Relaxed structures: PbZrO3/SrSnO3 on PbSn0.75Ti0.25O3(001)

Each layer is strained to the substrate's lattice, and an alloy is one ordered cell. In a superlattice, the layers' middles were held while the interfaces relaxed.

Bulk PbZrO3, strained in its (001) plane, started from a⁻a⁻c⁺ tilts (PbZrO3), relaxed in r2SCAN:
{"group": "Pnma", "cell": {"a": 5.71, "b": 8.451, "c": 5.71}, "sites": [["O", "4c", 0.0087, 0.25, 0.0592], ["O", "8d", 0.1998, 0.0277, 0.6995], ["Pb", "4c", 0.0179, 0.75, 0.5031], ["Zr", "4a", 0, 0, 0]]}

Bulk PbZrO3, strained in its (001) plane, started from a⁻a⁻c⁻ tilts (PbZrO3), relaxed in r2SCAN:
{"group": "C2/c", "cell": {"a": 10.185, "b": 5.71, "c": 5.71, "beta": 123.67}, "sites": [["O", "4e", 0, 0.2921, 0.25], ["O", "8f", 0.235, 0.0562, 0.1791], ["Pb", "4e", 0, 0.2625, 0.75], ["Zr", "4d", 0.25, 0.25, 0.5]]}

Bulk SrSnO3, strained in its (001) plane, started from a⁻a⁻c⁺ tilts (SrSnO3), relaxed in r2SCAN:
{"group": "Pnma", "cell": {"a": 5.71, "b": 8.104, "c": 5.71}, "sites": [["O", "4c", 0.013, 0.25, 0.0663], ["O", "8d", 0.2167, 0.035, 0.7163], ["Sn", "4a", 0, 0, 0], ["Sr", "4c", 0.0266, 0.75, 0.4946]]}

Bulk SrSnO3, strained in its (001) plane, started from a⁻a⁻c⁻ tilts (SrSnO3), relaxed in r2SCAN:
{"group": "C2/c", "cell": {"a": 9.892, "b": 5.71, "c": 5.71, "beta": 124.63}, "sites": [["O", "4e", 0, 0.2994, 0.75], ["O", "8f", 0.2271, 0.0409, 0.6863], ["Sn", "4c", 0.25, 0.25, 0], ["Sr", "4e", 0, 0.2533, 0.25]]}

A superlattice of the two layers (72 O, 11 Pb, 13 Sn, 13 Sr and 11 Zr atoms), relaxed in r2SCAN:
120
Lattice="5.71 0 0 0 5.71 0 0 0 49.5776" pbc="T T T"
Zr 0.005 0.02 0.03
Sn 2.851 2.864 0.03
O 4.034 1.208 0.25
O 4.497 4.044 0.252
Pb 5.7 2.846 2.11
O 2.528 2.894 2.109
O 0.324 5.697 2.133
Pb 2.854 5.654 2.106
O 3.981 1.13 3.992
O 4.583 3.985 3.999
Zr 0.005 0.014 4.227
Zr 2.85 2.862 4.218
O 1.133 1.722 4.452
O 1.721 4.574 4.461
Pb 2.875 0.103 6.34
O 3.191 2.808 6.332
Pb 5.69 2.965 6.339
O 5.371 5.66 6.34
O 1.139 1.714 8.217
O 1.716 4.569 8.217
Zr 0 0 8.451
Zr 2.855 2.855 8.451
O 3.994 1.141 8.685
O 4.571 3.996 8.685
O 0.338 0.05 10.563
Pb 0.018 2.753 10.563
O 2.517 2.905 10.563
Pb 2.837 5.608 10.563
O 3.994 1.141 12.442
O 4.571 3.996 12.442
Zr 0 0 12.676
Zr 2.855 2.855 12.676
O 1.139 1.714 12.91
O 1.716 4.569 12.91
Pb 2.873 0.102 14.789
O 3.193 2.805 14.789
Pb 5.692 2.957 14.789
O 5.372 5.66 14.789
O 1.14 1.713 16.664
O 1.713 4.565 16.673
Zr 0.001 0.002 16.903
Zr 2.856 2.861 16.902
O 3.993 1.138 17.131
O 4.578 3.99 17.137
O 0.33 0.074 19.016
Pb 0.019 2.754 18.999
O 2.524 2.85 19.015
Pb 2.843 5.668 19.037
O 3.98 1.124 20.933
O 4.581 3.987 20.878
Zr 2.859 2.875 21.122
Zr 5.708 5.705 21.135
O 1.177 1.682 21.401
O 1.722 4.573 21.367
Sr 2.828 0.151 23.236
O 3.187 2.797 23.219
Pb 0.02 2.921 23.23
O 5.375 5.684 23.22
O 1.243 1.613 24.983
O 1.648 4.499 25.011
Sn 2.862 2.86 25.262
Sn 5.706 5.696 25.259
O 4.09 1.237 25.534
O 4.463 4.104 25.574
O 0.375 0.083 27.287
Sr 5.68 2.698 27.293
O 2.478 2.915 27.289
Sr 2.884 5.561 27.291
O 4.091 1.236 29.037
O 4.476 4.09 29.032
Sn 2.856 2.854 29.316
Sn 0 5.709 29.315
O 1.235 1.618 29.601
O 1.622 4.474 29.594
Sr 2.824 0.151 31.342
O 3.232 2.782 31.343
Sr 0.031 3.006 31.343
O 5.333 5.634 31.342
O 1.235 1.618 33.086
O 1.62 4.473 33.086
Sn 0 0 33.369
Sn 2.855 2.855 33.369
O 4.09 1.237 33.653
O 4.475 4.092 33.653
O 0.378 0.074 35.395
Sr 5.679 2.703 35.395
O 2.477 2.929 35.395
Sr 2.886 5.558 35.395
O 4.09 1.237 37.138
O 4.475 4.092 37.138
Sn 0 0 37.421
Sn 2.855 2.855 37.421
O 1.235 1.618 37.705
O 1.62 4.473 37.705
Sr 2.824 0.152 39.447
O 3.233 2.781 39.447
Sr 0.031 3.007 39.447
O 5.332 5.636 39.447
O 1.235 1.618 41.19
O 1.62 4.473 41.189
Sn 0 -0.001 41.472
Sn 2.855 2.855 41.475
O 4.09 1.236 41.757
O 4.476 4.091 41.756
O 0.38 0.073 43.497
Sr 5.681 2.702 43.499
O 2.478 2.93 43.501
Sr 2.886 5.557 43.5
O 4.089 1.234 45.242
O 4.479 4.087 45.245
Sn 2.858 2.854 45.53
Sn 0.001 5.708 45.521
O 1.238 1.615 45.808
O 1.621 4.471 45.811
Sr 2.835 0.152 47.547
Sr 0.035 3.006 47.543
O 5.364 5.649 47.547
O 3.233 2.781 47.556
O 1.248 1.628 49.321
O 1.629 4.463 49.321
